Relaxed point defects in CdP2 (P43212)

Each is one defect in a periodic cell, named by the atoms that it adds and removes. Nearby atoms may have rearranged, and its site needn't be the most stable one. Unless it was free, the lattice is the bulk crystal's, which may come from another functional.

One interstitial N atom (Cd32NP64, net moment 1 μB), relaxed in r2SCAN with the lattice free:
97
Lattice="10.6378 0.0191 0.0103 0.0191 10.6873 0.0175 -15.9663 -16.0273 19.8169" pbc="T T T"
Cd 8.602 0.824 0.918
Cd 3.328 0.821 0.965
Cd 3.332 6.155 0.954
Cd 8.645 6.155 0.953
P 1.52 4.319 1.284
P 6.828 4.314 1.287
P 1.543 9.641 1.266
P 6.832 9.666 1.284
P -0.146 -0.16 2.398
P 7.882 8.151 2.433
P 5.203 -0.13 2.501
P 2.55 2.811 2.461
P 7.86 2.799 2.451
P -0.11 5.215 2.492
P 5.208 5.215 2.501
P 2.557 8.129 2.45
P 4.198 -1.69 3.619
P -1.167 -1.638 3.617
P -1.148 3.691 3.645
P 4.164 3.72 3.69
Cd 0.611 1.806 3.867
Cd 5.966 1.871 4
Cd 0.661 7.212 3.993
Cd 6.039 7.18 3.98
Cd 3.528 -0.871 5.911
Cd -1.887 -0.67 5.882
Cd -1.82 4.679 5.902
Cd 3.553 4.898 5.888
P 1.567 0.803 6.001
P -3.644 -4.152 6.235
P -3.714 1.148 6.243
P 1.591 -4.147 6.262
N 2.52 2.019 6.523
P -5.136 -5.189 7.41
P 0.081 -5.2 7.426
P -5.244 0.14 7.424
P 0.066 0.069 7.399
P -2.751 2.775 7.414
P 2.518 -2.601 7.524
P -2.787 -2.521 7.451
P 2.728 3.164 7.645
P -4.212 -6.822 8.594
P -4.311 -1.492 8.617
P 1.001 -1.519 8.645
P 0.959 -6.784 8.713
Cd -0.766 2.006 8.909
Cd -6.096 -3.348 8.982
Cd -0.832 -3.317 8.962
Cd -6.002 2.07 9.042
Cd -8.678 -6.105 10.924
Cd -3.308 -6.115 10.883
Cd -8.642 -0.796 10.867
Cd -3.321 -0.778 10.865
P -6.838 -4.299 11.227
P -1.512 -4.27 11.229
P -6.829 1.052 11.222
P -1.498 1.061 11.188
P -2.55 -8.118 12.348
P -7.878 -8.118 12.372
P -5.202 -5.193 12.424
P -7.866 -2.77 12.379
P -2.559 -2.755 12.378
P -5.196 0.152 12.423
P 0.119 0.166 12.416
P 0.096 -5.154 12.469
P -9.511 -9.028 13.563
P -4.175 -9.019 13.562
P -9.498 -3.651 13.598
P -4.177 -3.669 13.586
Cd -5.988 -7.182 13.906
Cd -0.686 -7.174 13.908
Cd -5.984 -1.83 13.911
Cd -0.68 -1.801 13.913
Cd -8.802 -9.989 15.819
Cd -3.478 -9.983 15.822
Cd -8.79 -4.642 15.838
Cd -3.468 -4.635 15.84
P -6.967 -11.805 16.146
P -12.288 -11.82 16.15
P -12.278 -6.477 16.154
P -6.958 -6.464 16.159
P -13.188 -13.456 17.349
P -7.868 -13.438 17.345
P -10.774 -10.785 17.315
P -5.454 -10.773 17.316
P -13.178 -8.117 17.345
P -10.767 -5.441 17.325
P -5.446 -5.429 17.329
P -7.862 -8.101 17.353
P -11.681 -14.497 18.517
P -6.36 -14.477 18.51
P -11.672 -9.154 18.518
P -6.353 -9.143 18.521
Cd -15.163 -12.678 18.847
Cd -9.848 -12.676 18.847
Cd -15.153 -7.349 18.839
Cd -9.842 -7.335 18.851
